Relaxed structures: SrZn2N2

A uniaxial stress strained SrZn2N2 along [100]. Positive strain is tensile. Indices refer to the conventional cell of the ordered crystal (P2/m). The atoms and the rest of the lattice relaxed, so that the only stress is the imposed one.

SrZn2N2 (P2/m), relaxed in r2SCAN (VASP):
{"group": "P2/m", "cell": {"a": 4.073, "b": 3.398, "c": 5.606, "beta": 106.9}, "sites": [["N", "1c", 0, 0, 0.5], ["N", "1e", 0.5, 0.5, 0], ["Sr", "1h", 0.5, 0.5, 0.5], ["Zn", "2m", 0.2054, 0, 0.8513]]}

SrZn2N2 (P2/m), relaxed in optB88-vdW (VASP):
{"group": "P2/m", "cell": {"a": 4.074, "b": 3.425, "c": 5.625, "beta": 106.48}, "sites": [["N", "1c", 0, 0, 0.5], ["N", "1e", 0.5, 0.5, 0], ["Sr", "1h", 0.5, 0.5, 0.5], ["Zn", "2m", 0.2005, 0, 0.8526]]}

SrZn2N2 (P2/m), relaxed in rev-vdW-DF2 (CP2K):
{"group": "P2/m", "cell": {"a": 4.065, "b": 3.428, "c": 5.621, "beta": 106.51}, "sites": [["N", "1c", 0, 0, 0.5], ["N", "1e", 0.5, 0.5, 0], ["Sr", "1h", 0.5, 0.5, 0.5], ["Zn", "2m", 0.1999, 0, 0.8537]]}

SrZn2N2 (P2/m), -1.6% uniaxial strain along [100], relaxed in r2SCAN (VASP):
{"group": "P2/m", "cell": {"a": 4.008, "b": 3.411, "c": 5.635, "beta": 106.76}, "sites": [["N", "1c", 0, 0, 0.5], ["N", "1e", 0.5, 0.5, 0], ["Sr", "1h", 0.5, 0.5, 0.5], ["Zn", "2m", 0.2042, 0, 0.8499]]}

SrZn2N2 (P2/m), -1.6% uniaxial strain along [100], relaxed in PBEsol (GPAW):
{"group": "P2/m", "cell": {"a": 3.973, "b": 3.387, "c": 5.587, "beta": 106.58}, "sites": [["N", "1c", 0, 0, 0.5], ["N", "1e", 0.5, 0.5, 0], ["Sr", "1h", 0.5, 0.5, 0.5], ["Zn", "2m", 0.202, 0, 0.8511]]}

SrZn2N2 (P2/m), -1.6% uniaxial strain along [100], relaxed in optB88-vdW (VASP):
{"group": "P2/m", "cell": {"a": 4.009, "b": 3.439, "c": 5.653, "beta": 106.34}, "sites": [["N", "1c", 0, 0, 0.5], ["N", "1e", 0.5, 0.5, 0], ["Sr", "1h", 0.5, 0.5, 0.5], ["Zn", "2m", 0.1996, 0, 0.8513]]}

SrZn2N2 (P2/m), -1.6% uniaxial strain along [100], relaxed in rev-vdW-DF2 (CP2K):
{"group": "P2/m", "cell": {"a": 4.0, "b": 3.442, "c": 5.648, "beta": 106.37}, "sites": [["N", "1c", 0, 0, 0.5], ["N", "1e", 0.5, 0.5, 0], ["Sr", "1h", 0.5, 0.5, 0.5], ["Zn", "2m", 0.1987, 0, 0.8523]]}

SrZn2N2 (P2/m), -0.8% uniaxial strain along [100], relaxed in r2SCAN (VASP):
{"group": "P2/m", "cell": {"a": 4.041, "b": 3.404, "c": 5.62, "beta": 106.83}, "sites": [["N", "1c", 0, 0, 0.5], ["N", "1e", 0.5, 0.5, 0], ["Sr", "1h", 0.5, 0.5, 0.5], ["Zn", "2m", 0.2047, 0, 0.8507]]}

SrZn2N2 (P2/m), -0.8% uniaxial strain along [100], relaxed in PBEsol (GPAW):
{"group": "P2/m", "cell": {"a": 4.006, "b": 3.379, "c": 5.574, "beta": 106.65}, "sites": [["N", "1c", 0, 0, 0.5], ["N", "1e", 0.5, 0.5, 0], ["Sr", "1h", 0.5, 0.5, 0.5], ["Zn", "2m", 0.2025, 0, 0.8518]]}

SrZn2N2 (P2/m), -0.8% uniaxial strain along [100], relaxed in optB88-vdW (VASP):
{"group": "P2/m", "cell": {"a": 4.041, "b": 3.432, "c": 5.639, "beta": 106.41}, "sites": [["N", "1c", 0, 0, 0.5], ["N", "1e", 0.5, 0.5, 0], ["Sr", "1h", 0.5, 0.5, 0.5], ["Zn", "2m", 0.2001, 0, 0.852]]}

SrZn2N2 (P2/m), -0.8% uniaxial strain along [100], relaxed in rev-vdW-DF2 (CP2K):
{"group": "P2/m", "cell": {"a": 4.032, "b": 3.435, "c": 5.635, "beta": 106.44}, "sites": [["N", "1c", 0, 0, 0.5], ["N", "1e", 0.5, 0.5, 0], ["Sr", "1h", 0.5, 0.5, 0.5], ["Zn", "2m", 0.1993, 0, 0.853]]}

SrZn2N2 (P2/m), +0.8% uniaxial strain along [100], relaxed in r2SCAN (VASP):
{"group": "P2/m", "cell": {"a": 4.106, "b": 3.392, "c": 5.593, "beta": 106.97}, "sites": [["N", "1c", 0, 0, 0.5], ["N", "1e", 0.5, 0.5, 0], ["Sr", "1h", 0.5, 0.5, 0.5], ["Zn", "2m", 0.2062, 0, 0.8519]]}

SrZn2N2 (P2/m), +0.8% uniaxial strain along [100], relaxed in PBEsol (GPAW):
{"group": "P2/m", "cell": {"a": 4.07, "b": 3.366, "c": 5.547, "beta": 106.8}, "sites": [["N", "1c", 0, 0, 0.5], ["N", "1e", 0.5, 0.5, 0], ["Sr", "1h", 0.5, 0.5, 0.5], ["Zn", "2m", 0.2035, 0, 0.8531]]}

SrZn2N2 (P2/m), +0.8% uniaxial strain along [100], relaxed in optB88-vdW (VASP):
{"group": "P2/m", "cell": {"a": 4.107, "b": 3.419, "c": 5.611, "beta": 106.55}, "sites": [["N", "1c", 0, 0, 0.5], ["N", "1e", 0.5, 0.5, 0], ["Sr", "1h", 0.5, 0.5, 0.5], ["Zn", "2m", 0.201, 0, 0.8533]]}

SrZn2N2 (P2/m), +0.8% uniaxial strain along [100], relaxed in rev-vdW-DF2 (CP2K):
{"group": "P2/m", "cell": {"a": 4.097, "b": 3.422, "c": 5.608, "beta": 106.58}, "sites": [["N", "1c", 0, 0, 0.5], ["N", "1e", 0.5, 0.5, 0], ["Sr", "1h", 0.5, 0.5, 0.5], ["Zn", "2m", 0.2003, 0, 0.8543]]}

SrZn2N2 (P2/m), +1.6% uniaxial strain along [100], relaxed in r2SCAN (VASP):
{"group": "P2/m", "cell": {"a": 4.139, "b": 3.386, "c": 5.582, "beta": 107.04}, "sites": [["N", "1c", 0, 0, 0.5], ["N", "1e", 0.5, 0.5, 0], ["Sr", "1h", 0.5, 0.5, 0.5], ["Zn", "2m", 0.2068, 0, 0.8523]]}

SrZn2N2 (P2/m), +1.6% uniaxial strain along [100], relaxed in PBEsol (GPAW):
{"group": "P2/m", "cell": {"a": 4.103, "b": 3.359, "c": 5.534, "beta": 106.87}, "sites": [["N", "1c", 0, 0, 0.5], ["N", "1e", 0.5, 0.5, 0], ["Sr", "1h", 0.5, 0.5, 0.5], ["Zn", "2m", 0.204, 0, 0.8538]]}

SrZn2N2 (P2/m), +1.6% uniaxial strain along [100], relaxed in optB88-vdW (VASP):
{"group": "P2/m", "cell": {"a": 4.139, "b": 3.413, "c": 5.596, "beta": 106.62}, "sites": [["N", "1c", 0, 0, 0.5], ["N", "1e", 0.5, 0.5, 0], ["Sr", "1h", 0.5, 0.5, 0.5], ["Zn", "2m", 0.2016, 0, 0.854]]}

SrZn2N2 (P2/m), +1.6% uniaxial strain along [100], relaxed in rev-vdW-DF2 (CP2K):
{"group": "P2/m", "cell": {"a": 4.13, "b": 3.415, "c": 5.593, "beta": 106.65}, "sites": [["N", "1c", 0, 0, 0.5], ["N", "1e", 0.5, 0.5, 0], ["Sr", "1h", 0.5, 0.5, 0.5], ["Zn", "2m", 0.2007, 0, 0.855]]}

SrZn2N2 (P2/m), +1.6% uniaxial strain along [100], other dimensions held, relaxed in r2SCAN (VASP):
{"group": "P2/m", "cell": {"a": 4.139, "b": 3.398, "c": 5.614, "beta": 107.15}, "sites": [["N", "1c", 0, 0, 0.5], ["N", "1e", 0.5, 0.5, 0], ["Sr", "1h", 0.5, 0.5, 0.5], ["Zn", "2m", 0.2075, 0, 0.8513]]}

SrZn2N2 (P2/m), +1.6% uniaxial strain along [100], other dimensions held, relaxed in PBEsol (GPAW):
{"group": "P2/m", "cell": {"a": 4.103, "b": 3.372, "c": 5.567, "beta": 106.98}, "sites": [["N", "1c", 0, 0, 0.5], ["N", "1e", 0.5, 0.5, 0], ["Sr", "1h", 0.5, 0.5, 0.5], ["Zn", "2m", 0.2049, 0, 0.8525]]}

SrZn2N2 (P2/m), +1.6% uniaxial strain along [100], other dimensions held, relaxed in optB88-vdW (VASP):
{"group": "P2/m", "cell": {"a": 4.139, "b": 3.426, "c": 5.632, "beta": 106.73}, "sites": [["N", "1c", 0, 0, 0.5], ["N", "1e", 0.5, 0.5, 0], ["Sr", "1h", 0.5, 0.5, 0.5], ["Zn", "2m", 0.2023, 0, 0.8528]]}

SrZn2N2 (P2/m), +1.6% uniaxial strain along [100], other dimensions held, relaxed in rev-vdW-DF2 (CP2K):
{"group": "P2/m", "cell": {"a": 4.13, "b": 3.428, "c": 5.629, "beta": 106.76}, "sites": [["N", "1c", 0, 0, 0.5], ["N", "1e", 0.5, 0.5, 0], ["Sr", "1h", 0.5, 0.5, 0.5], ["Zn", "2m", 0.2013, 0, 0.8539]]}
